Relaxed surfaces of Mn5Fe4Sb2Se5 (I4/mmm)

Miller indices refer to the conventional cell with roughly a = 3.9 Å, c = 39.5 Å. A slab's termination, or an adsorbate's site, needn't be the most stable one. Unless it was free, the lattice is the bulk crystal's, which may come from another functional.

A (001) slab (4 Fe, 5 Mn, 2 Sb and 5 Se atoms, net moment 6.3 μB), relaxed in r2SCAN with the first 6 atoms held:
16
Lattice="3.9051 0 0 0 3.9051 0 0 0 31.5471" pbc="T T F"
Se 0 0 13.502
Mn 1.953 1.953 13.706
Mn 0 0 16.174
Se 1.953 1.953 16.305
Se 0 0 18.952
Mn 1.953 1.953 19.003
Sb 0 0 7.008
Fe 1.953 1.953 7.516
Fe 1.953 0 8.975
Fe 0 1.953 8.975
Fe 0 0 10.488
Sb 1.953 1.953 10.842
Se 1.953 1.953 21.642
Mn 0 0 21.694
Mn 1.953 1.953 24.238
Se 0 0 24.424

A (001) slab (4 Fe, 5 Mn, 2 Sb and 5 Se atoms, net moment 6.3 μB), relaxed in r2SCAN with the first 6 atoms held:
16
Lattice="3.9051 0 0 0 3.9051 0 0 0 31.5984" pbc="T T F"
Se 0 0 12.591
Mn 1.953 1.953 12.641
Mn 0 0 15.309
Se 1.953 1.953 15.289
Mn 1.953 1.953 17.922
Se 0 0 18.045
Se 0 0 7.106
Mn 1.953 1.953 7.404
Mn 0 0 9.748
Se 1.953 1.953 9.948
Sb 1.953 1.953 20.751
Fe 0 0 21.103
Fe 1.953 0 22.615
Fe 0 1.953 22.615
Fe 1.953 1.953 24.074
Sb 0 0 24.583
